Relaxed structures from a DFT study of HI adsorbed on Mo(110) precovered with 8.9 Cl per nm²

They can include metastable forms and reference structures, such as a clean host or a free molecule. Learned potentials proposed many of the starting structures, and made any amorphous part.

A slab (Cl10HIMo64), relaxed in rev-vdW-DF2 with the first 32 atoms held:
76
Lattice="10.9074 0 0 -3.6358 10.2836 0 0 0 25" pbc="T T F"
Mo 0 0 6
Mo 2.727 0 6
Mo 5.454 0 6
Mo 8.181 0 6
Mo -0.909 2.571 6
Mo 1.818 2.571 6
Mo 4.545 2.571 6
Mo 7.272 2.571 6
Mo -1.818 5.142 6
Mo 0.909 5.142 6
Mo 3.636 5.142 6
Mo 6.363 5.142 6
Mo -2.727 7.713 6
Mo 0 7.713 6
Mo 2.727 7.713 6
Mo 5.454 7.713 6
Mo 0.909 1.285 8.226
Mo 3.636 1.285 8.226
Mo 6.363 1.285 8.226
Mo 9.089 1.285 8.226
Mo 0 3.856 8.226
Mo 2.727 3.856 8.226
Mo 5.454 3.856 8.226
Mo 8.181 3.856 8.226
Mo -0.909 6.427 8.226
Mo 1.818 6.427 8.226
Mo 4.545 6.427 8.226
Mo 7.272 6.427 8.226
Mo -1.818 8.998 8.226
Mo 0.909 8.998 8.226
Mo 3.636 8.998 8.226
Mo 6.363 8.998 8.226
Mo -0.908 2.57 10.438
Mo 1.821 2.554 10.426
Mo 0.922 5.133 10.446
Mo 3.651 5.143 10.428
Mo 2.729 7.712 10.439
Mo 8.165 7.724 10.416
Mo 4.558 10.275 10.397
Mo 2.732 0.002 10.478
Mo 5.424 0.01 10.503
Mo 4.529 2.581 10.518
Mo 7.252 2.596 10.503
Mo 6.362 5.136 10.478
Mo 9.089 5.132 10.491
Mo 0.01 7.715 10.491
Mo 5.471 7.734 10.467
Mo 7.257 10.26 10.466
Mo 0.939 1.338 12.499
Mo 4.506 6.382 12.499
Mo 6.41 1.252 12.551
Mo 9.054 1.256 12.644
Mo 2.73 3.85 12.629
Mo 8.202 3.839 12.621
Mo -0.963 6.465 12.565
Mo 0.934 8.982 12.621
Mo 3.655 9.043 12.645
Mo 0.037 3.902 12.659
Mo 1.789 6.378 12.663
Mo 7.313 6.449 12.673
Mo -1.822 8.954 12.67
Mo 6.361 9.002 12.661
Mo 3.598 1.321 12.873
Mo 5.405 3.878 12.871
Cl 9.51 2.833 14.539
Cl 2.32 8.088 14.538
Cl 1.991 2.328 14.597
Cl 7.08 4.838 14.596
Cl 3.908 5.047 14.584
Cl 0.167 5.668 14.61
Cl 7.623 8.111 14.627
Cl -0.382 9.705 14.598
Cl 5.056 9.931 14.606
Cl 5.378 1.981 14.66
I 5.313 7.388 17.455
H 4.578 6.614 18.687

A slab (Cl10HIMo64), relaxed in rev-vdW-DF2 with the first 32 atoms held:
76
Lattice="10.9074 0 0 -3.6358 10.2836 0 0 0 25" pbc="T T F"
Mo 0 0 6
Mo 2.727 0 6
Mo 5.454 0 6
Mo 8.181 0 6
Mo -0.909 2.571 6
Mo 1.818 2.571 6
Mo 4.545 2.571 6
Mo 7.272 2.571 6
Mo -1.818 5.142 6
Mo 0.909 5.142 6
Mo 3.636 5.142 6
Mo 6.363 5.142 6
Mo -2.727 7.713 6
Mo 0 7.713 6
Mo 2.727 7.713 6
Mo 5.454 7.713 6
Mo 0.909 1.285 8.226
Mo 3.636 1.285 8.226
Mo 6.363 1.285 8.226
Mo 9.089 1.285 8.226
Mo 0 3.856 8.226
Mo 2.727 3.856 8.226
Mo 5.454 3.856 8.226
Mo 8.181 3.856 8.226
Mo -0.909 6.427 8.226
Mo 1.818 6.427 8.226
Mo 4.545 6.427 8.226
Mo 7.272 6.427 8.226
Mo -1.818 8.998 8.226
Mo 0.909 8.998 8.226
Mo 3.636 8.998 8.226
Mo 6.363 8.998 8.226
Mo 8.178 0 10.439
Mo 7.257 2.57 10.428
Mo 9.985 2.58 10.446
Mo 0.908 5.143 10.438
Mo -1.82 5.158 10.426
Mo 2.713 7.722 10.397
Mo -0.893 10.272 10.416
Mo 1.818 2.581 10.491
Mo 4.546 2.576 10.478
Mo 3.655 5.117 10.503
Mo 6.378 5.132 10.518
Mo 0.016 7.736 10.465
Mo 5.484 7.703 10.503
Mo 8.177 7.711 10.478
Mo 1.8 10.262 10.466
Mo 7.26 10.282 10.491
Mo 6.401 1.331 12.498
Mo -0.939 6.375 12.499
Mo 0.964 1.247 12.565
Mo 2.706 3.874 12.621
Mo 8.178 3.863 12.628
Mo 1.854 6.458 12.645
Mo 4.497 6.462 12.551
Mo 3.616 8.952 12.646
Mo 6.337 9.014 12.62
Mo 3.595 1.264 12.672
Mo 9.119 1.336 12.665
Mo -0.037 3.81 12.66
Mo -1.813 9.039 12.666
Mo 0.908 8.997 12.662
Mo 5.503 3.835 12.87
Mo 7.309 6.391 12.875
Cl 1.398 4.879 14.538
Cl 4.951 9.908 14.537
Cl -0.168 2.044 14.609
Cl 7 2.665 14.581
Cl 3.83 2.875 14.599
Cl 8.917 5.384 14.596
Cl 2.215 8.065 14.605
Cl 7.655 8.292 14.597
Cl -0.351 9.892 14.636
Cl 5.531 5.731 14.658
H 5.068 0.111 16.474
I 6.021 0.551 17.725

A slab (Cl10HIMo64), relaxed in rev-vdW-DF2 with the first 32 atoms held:
76
Lattice="10.9074 0 0 -3.6358 10.2836 0 0 0 25" pbc="T T F"
Mo 0 0 6
Mo 2.727 0 6
Mo 5.454 0 6
Mo 8.181 0 6
Mo -0.909 2.571 6
Mo 1.818 2.571 6
Mo 4.545 2.571 6
Mo 7.272 2.571 6
Mo -1.818 5.142 6
Mo 0.909 5.142 6
Mo 3.636 5.142 6
Mo 6.363 5.142 6
Mo -2.727 7.713 6
Mo 0 7.713 6
Mo 2.727 7.713 6
Mo 5.454 7.713 6
Mo 0.909 1.285 8.226
Mo 3.636 1.285 8.226
Mo 6.363 1.285 8.226
Mo 9.089 1.285 8.226
Mo 0 3.856 8.226
Mo 2.727 3.856 8.226
Mo 5.454 3.856 8.226
Mo 8.181 3.856 8.226
Mo -0.909 6.427 8.226
Mo 1.818 6.427 8.226
Mo 4.545 6.427 8.226
Mo 7.272 6.427 8.226
Mo -1.818 8.998 8.226
Mo 0.909 8.998 8.226
Mo 3.636 8.998 8.226
Mo 6.363 8.998 8.226
Mo 7.272 2.57 10.438
Mo 10.001 2.554 10.426
Mo -1.805 5.133 10.446
Mo 0.924 5.143 10.428
Mo 0.002 7.712 10.439
Mo 5.438 7.724 10.416
Mo 1.831 10.275 10.397
Mo 0.004 0.002 10.478
Mo 2.697 0.01 10.503
Mo 1.802 2.581 10.518
Mo 4.525 2.596 10.503
Mo 3.635 5.137 10.478
Mo 6.362 5.132 10.491
Mo -2.715 7.715 10.491
Mo 2.744 7.735 10.466
Mo 4.529 10.261 10.465
Mo 9.12 1.338 12.499
Mo 1.779 6.382 12.498
Mo 3.683 1.251 12.552
Mo 6.327 1.255 12.645
Mo 0.001 3.849 12.628
Mo 5.473 3.839 12.621
Mo 7.217 6.466 12.564
Mo -1.793 8.983 12.62
Mo 0.928 9.045 12.645
Mo 8.216 3.902 12.659
Mo -0.938 6.376 12.667
Mo 4.586 6.449 12.672
Mo 3.637 9 12.662
Mo 6.357 8.958 12.666
Mo 0.872 1.321 12.875
Mo 2.676 3.877 12.87
Cl 6.783 2.834 14.538
Cl -0.407 8.089 14.536
Cl -0.736 2.329 14.595
Cl 4.35 4.838 14.598
Cl 1.18 5.049 14.582
Cl 8.348 5.669 14.61
Cl 4.895 8.104 14.636
Cl -3.11 9.704 14.597
Cl 2.33 9.934 14.605
Cl 2.65 1.982 14.659
H 3.117 7.622 16.481
I 2.14 7.2 17.719

A slab (Cl10HIMo64), relaxed in rev-vdW-DF2 with the first 32 atoms held:
76
Lattice="10.9074 0 0 -3.6358 10.2836 0 0 0 25" pbc="T T F"
Mo 0 0 6
Mo 2.727 0 6
Mo 5.454 0 6
Mo 8.181 0 6
Mo -0.909 2.571 6
Mo 1.818 2.571 6
Mo 4.545 2.571 6
Mo 7.272 2.571 6
Mo -1.818 5.142 6
Mo 0.909 5.142 6
Mo 3.636 5.142 6
Mo 6.363 5.142 6
Mo -2.727 7.713 6
Mo 0 7.713 6
Mo 2.727 7.713 6
Mo 5.454 7.713 6
Mo 0.909 1.285 8.226
Mo 3.636 1.285 8.226
Mo 6.363 1.285 8.226
Mo 9.089 1.285 8.226
Mo 0 3.856 8.226
Mo 2.727 3.856 8.226
Mo 5.454 3.856 8.226
Mo 8.181 3.856 8.226
Mo -0.909 6.427 8.226
Mo 1.818 6.427 8.226
Mo 4.545 6.427 8.226
Mo 7.272 6.427 8.226
Mo -1.818 8.998 8.226
Mo 0.909 8.998 8.226
Mo 3.636 8.998 8.226
Mo 6.363 8.998 8.226
Mo 5.454 -0.001 10.436
Mo -0.894 2.573 10.428
Mo 7.284 2.562 10.447
Mo -1.816 5.141 10.438
Mo 3.62 5.153 10.416
Mo 0.013 7.704 10.398
Mo 4.549 10.267 10.427
Mo 2.708 0.025 10.504
Mo 10.893 0.01 10.518
Mo 1.818 2.564 10.478
Mo 4.542 2.562 10.489
Mo 6.374 5.144 10.492
Mo 0.927 5.163 10.466
Mo 2.713 7.689 10.466
Mo 5.458 7.715 10.477
Mo 8.15 7.723 10.503
Mo -0.04 3.812 12.498
Mo 3.662 9.052 12.5
Mo 3.66 1.265 12.625
Mo 6.396 1.33 12.644
Mo 9.094 1.279 12.626
Mo 5.4 3.894 12.565
Mo 7.297 6.412 12.621
Mo -0.893 6.472 12.645
Mo -1.771 8.964 12.552
Mo 0.873 8.97 12.647
Mo 8.156 3.807 12.67
Mo 2.77 3.875 12.674
Mo 1.816 6.428 12.658
Mo 4.539 6.382 12.673
Mo 0.857 1.312 12.869
Mo 6.32 9.031 12.871
Cl 8.681 5.52 14.543
Cl 4.966 0.258 14.557
Cl 2.535 2.265 14.602
Cl -0.631 2.492 14.594
Cl 6.531 3.096 14.607
Cl 3.076 5.535 14.618
Cl 5.979 7.134 14.598
Cl 0.513 7.347 14.6
Cl -2.817 9.699 14.647
Cl 4.718 10.043 14.594
H -0.07 9.984 16.698
I -0.78 9.307 18.001

A slab (Cl10Mo64), relaxed in rev-vdW-DF2 with the first 32 atoms held:
74
Lattice="10.9074 0 0 -3.6358 10.2836 0 0 0 25" pbc="T T F"
Mo 0 0 6
Mo 2.727 0 6
Mo 5.454 0 6
Mo 8.181 0 6
Mo -0.909 2.571 6
Mo 1.818 2.571 6
Mo 4.545 2.571 6
Mo 7.272 2.571 6
Mo -1.818 5.142 6
Mo 0.909 5.142 6
Mo 3.636 5.142 6
Mo 6.363 5.142 6
Mo -2.727 7.713 6
Mo 0 7.713 6
Mo 2.727 7.713 6
Mo 5.454 7.713 6
Mo 0.909 1.285 8.226
Mo 3.636 1.285 8.226
Mo 6.363 1.285 8.226
Mo 9.089 1.285 8.226
Mo 0 3.856 8.226
Mo 2.727 3.856 8.226
Mo 5.454 3.856 8.226
Mo 8.181 3.856 8.226
Mo -0.909 6.427 8.226
Mo 1.818 6.427 8.226
Mo 4.545 6.427 8.226
Mo 7.272 6.427 8.226
Mo -1.818 8.998 8.226
Mo 0.909 8.998 8.226
Mo 3.636 8.998 8.226
Mo 6.363 8.998 8.226
Mo 7.273 2.569 10.438
Mo 10.003 2.555 10.428
Mo -1.805 5.133 10.445
Mo 0.925 5.143 10.428
Mo 0.002 7.712 10.438
Mo 5.438 7.724 10.416
Mo 1.831 10.274 10.396
Mo 0.005 0.003 10.478
Mo 2.697 0.01 10.503
Mo 1.804 2.581 10.518
Mo 4.526 2.596 10.503
Mo 3.635 5.136 10.478
Mo 6.363 5.132 10.491
Mo -2.717 7.716 10.491
Mo 2.745 7.734 10.467
Mo 4.531 10.26 10.467
Mo 9.12 1.337 12.499
Mo 1.779 6.381 12.499
Mo 3.684 1.251 12.551
Mo 6.326 1.253 12.645
Mo 5.477 3.838 12.621
Mo 0.006 3.851 12.629
Mo 7.218 6.465 12.565
Mo -1.793 8.982 12.62
Mo 0.927 9.043 12.645
Mo 8.218 3.901 12.658
Mo -0.939 6.376 12.659
Mo 4.588 6.447 12.673
Mo 3.632 9.001 12.66
Mo 6.358 8.951 12.673
Mo 0.87 1.321 12.872
Mo 2.68 3.881 12.871
Cl 6.786 2.83 14.538
Cl -0.406 8.085 14.538
Cl -0.733 2.33 14.596
Cl 4.357 4.838 14.598
Cl 1.193 5.057 14.596
Cl 8.348 5.666 14.608
Cl 4.894 8.109 14.621
Cl -3.109 9.705 14.598
Cl 2.326 9.924 14.607
Cl 2.652 1.982 14.658
